Relaxed structures: I41/amd CaCrO4(110) on Pmn21 Cu2HgSiS4(110)

2 cells of CaCrO4(110) on 1 of Cu2HgSiS4(110), with [001] along [001]; the film is strained by −0.1% and −2.7% in the plane and +1.8% along its normal. The learned potential PET-MAD placed the film on the substrate, for up to three pairs of terminations. DFT then relaxed up to 6 Å on each side of the interface, with the rest of the substrate held and the rest of the film rigid, and the same atoms of each slab alone.

The interface (16 Ca, 16 Cr, 20 Cu, 10 Hg, 64 O, 40 S and 10 Si atoms), relaxed in r2SCAN+rVV10:
176
Lattice="6.249 0 0 0 9.9333 0 0 0 60.48" pbc="T T F"
S 2.653 6.354 7.623
Hg 0.293 6.778 8.139
S 5.318 8.932 8.119
Cu 3.236 8.271 8.615
S 2.356 3.084 8.735
Si 3.094 4.982 9.217
S 5.25 4.908 9.315
Cu 0.268 3.074 9.415
S 2.049 9.687 9.822
Si 6.173 9.505 9.989
S 5.309 1.482 10.361
Cu 3.021 1.746 10.431
S 2.293 5.674 11.113
Cu 0.012 5.895 11.131
Hg 3.151 8.056 11.57
S 5.701 8.095 11.551
Hg 0.061 2.349 12.582
S 2.575 2.302 12.591
Cu 3.132 4.486 12.886
S 5.402 4.717 12.955
Cu 0.008 8.818 13.635
S 2.277 8.924 13.851
Si 3.1 0.942 14.161
S 5.23 0.814 14.311
S 2.106 5.47 14.678
Si 6.225 5.343 14.828
S 5.402 7.294 15.137
Cu 3.132 7.399 15.354
S 2.277 1.568 16.034
Cu 0.008 1.798 16.102
S 5.702 3.997 16.417
Hg 3.166 3.953 16.47
Hg 0.042 8.116 17.418
S 2.578 8.071 17.471
Cu 3.132 0.337 17.785
S 5.402 0.568 17.854
Cu 0.008 4.669 18.534
S 2.277 4.775 18.75
Si 3.1 6.726 19.059
S 5.23 6.598 19.21
S 2.106 1.321 19.577
Si 6.225 1.194 19.727
S 5.402 3.145 20.036
Cu 3.132 3.25 20.253
S 2.277 7.352 20.933
Cu 0.008 7.583 21.001
S 5.702 9.782 21.316
Hg 3.166 9.737 21.369
Hg 0.042 3.967 22.317
S 2.578 3.922 22.37
Cu 3.132 6.121 22.684
S 5.402 6.352 22.753
Cu 0.008 0.52 23.433
S 2.277 0.626 23.649
Si 3.1 2.577 23.958
S 5.23 2.449 24.109
S 2.106 7.106 24.476
Si 6.225 6.978 24.626
S 5.402 8.929 24.935
Cu 3.132 9.034 25.151
S 2.277 3.203 25.832
Cu 0.008 3.434 25.9
Hg 3.189 5.571 26.215
S 5.705 5.634 26.224
Hg 0.026 9.775 27.226
S 2.567 9.735 27.251
Cu 3.151 1.999 27.615
S 5.419 2.221 27.675
Cu 6.173 6.252 28.402
S 2.209 6.429 28.456
Si 3.08 8.342 28.804
S 5.208 8.233 28.996
S 2.121 2.981 29.4
Cu 3.37 4.813 29.408
Si 6.222 2.912 29.559
S 5.468 4.82 30.039
S 2.247 8.932 30.673
Cu 0.013 9.303 30.679
Hg 3.355 1.23 30.759
S 5.79 1.573 31.18
O 6 8.26 32.422
O 3.052 2.824 32.628
O 0.982 4.562 32.737
O 3.947 9.867 33.099
Cr 1.996 3.641 33.592
Ca 5.137 3.589 33.608
Cr 5.022 8.779 33.648
Ca 1.92 8.666 33.728
O 4.07 7.584 34.298
O 0.987 2.63 34.439
O 2.999 4.539 34.547
O 6.089 9.446 34.722
O 1.403 6.995 35.199
O 4.518 2.047 35.256
O 5.658 5.156 35.298
O 2.511 0.195 35.426
Ca 0.406 1.208 36.238
Cr 3.524 1.193 36.244
Cr 0.399 6.127 36.17
Ca 3.532 6.152 36.162
O 5.651 7.095 37.038
O 2.53 2.171 37.099
O 1.399 5.265 37.132
O 4.526 0.345 37.216
O 6.092 2.774 37.884
O 4.105 4.607 37.894
O 2.956 7.742 37.865
O 0.967 9.575 37.914
Ca 1.97 3.679 38.796
Cr 5.094 3.68 38.813
Cr 1.969 8.647 38.813
Ca 5.094 8.645 38.796
O 4.087 2.758 39.745
O 6.103 4.599 39.747
O 0.962 7.724 39.745
O 2.978 9.566 39.747
O 5.65 0.274 40.459
O 1.416 2.118 40.462
O 2.525 5.241 40.459
O 4.54 7.085 40.462
Cr 0.408 1.195 41.393
Ca 3.533 1.197 41.41
Ca 0.408 6.163 41.41
Cr 3.532 6.162 41.393
O 1.421 0.382 42.385
O 5.643 2.006 42.388
O 4.546 5.349 42.385
O 2.518 6.973 42.388
O 2.981 2.87 43.011
O 0.952 4.494 43.018
O 6.106 7.837 43.011
O 4.077 9.46 43.018
Cr 1.969 3.68 44.008
Ca 5.094 3.679 43.99
Ca 1.97 8.645 43.99
Cr 5.094 8.647 44.008
O 0.962 2.758 44.94
O 2.978 4.599 44.942
O 4.087 7.724 44.94
O 6.103 9.566 44.942
O 2.525 0.274 45.654
O 4.54 2.118 45.657
O 5.65 5.241 45.654
O 1.416 7.085 45.657
Ca 0.408 1.197 46.605
Cr 3.532 1.195 46.588
Cr 0.408 6.162 46.588
Ca 3.533 6.163 46.605
O 4.524 0.277 47.51
O 2.54 2.107 47.516
O 1.399 5.244 47.51
O 5.665 7.074 47.516
O 6.099 2.768 48.274
O 4.089 4.582 48.264
O 2.975 7.735 48.274
O 0.965 9.549 48.264
Ca 1.97 3.681 49.217
Cr 5.095 3.681 49.183
Cr 1.97 8.648 49.183
Ca 5.095 8.648 49.217
O 4.108 2.75 50.1
O 6.081 4.624 50.089
O 0.984 7.717 50.1
O 2.957 9.591 50.089
O 5.681 0.223 50.921
O 1.387 2.193 50.945
O 2.557 5.19 50.921
O 4.512 7.16 50.945
Ca 3.534 1.197 51.688
Ca 0.409 6.164 51.688
Cr 0.408 1.198 51.851
Cr 3.533 6.165 51.851
O 1.481 0.361 52.738
O 4.606 5.328 52.738
O 5.58 2.015 52.752
O 2.456 6.981 52.752

The strained slab of I41/amd CaCrO4(110) alone (16 Ca, 16 Cr and 64 O atoms), relaxed in r2SCAN+rVV10:
96
Lattice="6.249 0 0 0 9.9333 0 0 0 33.6" pbc="T T F"
O 4.02 9.423 6.75
O 3.05 2.816 6.778
O 0.895 4.458 6.75
O 6.175 7.781 6.779
Cr 1.974 3.654 7.661
Cr 5.099 8.62 7.661
Ca 5.099 3.655 7.814
Ca 1.975 8.621 7.814
O 0.995 2.687 8.598
O 2.956 4.654 8.56
O 4.12 7.654 8.598
O 6.081 9.621 8.56
O 2.543 0.245 9.404
O 4.527 2.115 9.422
O 5.668 5.212 9.405
O 1.403 7.082 9.422
Ca 0.411 1.17 10.29
Cr 3.536 1.171 10.325
Cr 0.412 6.137 10.325
Ca 3.536 6.136 10.29
O 4.54 0.254 11.231
O 2.533 2.07 11.249
O 1.415 5.22 11.232
O 5.658 7.037 11.249
O 6.09 2.736 11.995
O 4.104 4.568 11.993
O 2.965 7.702 11.995
O 0.979 9.534 11.993
Ca 1.973 3.651 12.9
Cr 5.097 3.652 12.918
Cr 1.972 8.619 12.918
Ca 5.097 8.617 12.9
O 4.09 2.73 13.85
O 6.106 4.571 13.852
O 0.965 7.696 13.85
O 2.981 9.538 13.852
O 5.653 0.246 14.564
O 1.418 2.09 14.567
O 2.528 5.213 14.564
O 4.543 7.057 14.567
Cr 0.41 1.167 15.498
Ca 3.536 1.169 15.515
Ca 0.411 6.135 15.515
Cr 3.535 6.134 15.498
O 1.424 0.354 16.49
O 5.645 1.978 16.493
O 4.549 5.321 16.49
O 2.521 6.945 16.493
O 2.984 2.843 17.116
O 0.955 4.466 17.123
O 6.109 7.809 17.116
O 4.08 9.432 17.123
Cr 1.972 3.652 18.113
Ca 5.097 3.651 18.095
Ca 1.973 8.617 18.095
Cr 5.097 8.619 18.113
O 0.965 2.73 19.045
O 2.981 4.571 19.047
O 4.09 7.696 19.045
O 6.106 9.538 19.047
O 2.528 0.246 19.759
O 4.543 2.09 19.762
O 5.653 5.213 19.759
O 1.418 7.057 19.762
Ca 0.411 1.169 20.71
Cr 3.535 1.167 20.693
Cr 0.41 6.134 20.693
Ca 3.536 6.135 20.71
O 4.527 0.249 21.615
O 2.543 2.079 21.621
O 1.402 5.216 21.615
O 5.667 7.046 21.621
O 6.102 2.74 22.379
O 4.092 4.554 22.369
O 2.977 7.707 22.379
O 0.968 9.521 22.369
Ca 1.973 3.653 23.322
Cr 5.098 3.653 23.288
Cr 1.973 8.62 23.288
Ca 5.098 8.62 23.322
O 4.111 2.723 24.205
O 6.084 4.596 24.194
O 0.987 7.689 24.205
O 2.96 9.563 24.194
O 5.684 0.196 25.026
O 1.39 2.165 25.05
O 2.559 5.162 25.026
O 4.514 7.132 25.05
Ca 3.537 1.169 25.793
Ca 0.412 6.136 25.793
Cr 0.411 1.17 25.956
Cr 3.535 6.137 25.956
O 1.484 0.333 26.843
O 4.609 5.3 26.843
O 5.583 1.987 26.857
O 2.459 6.953 26.857
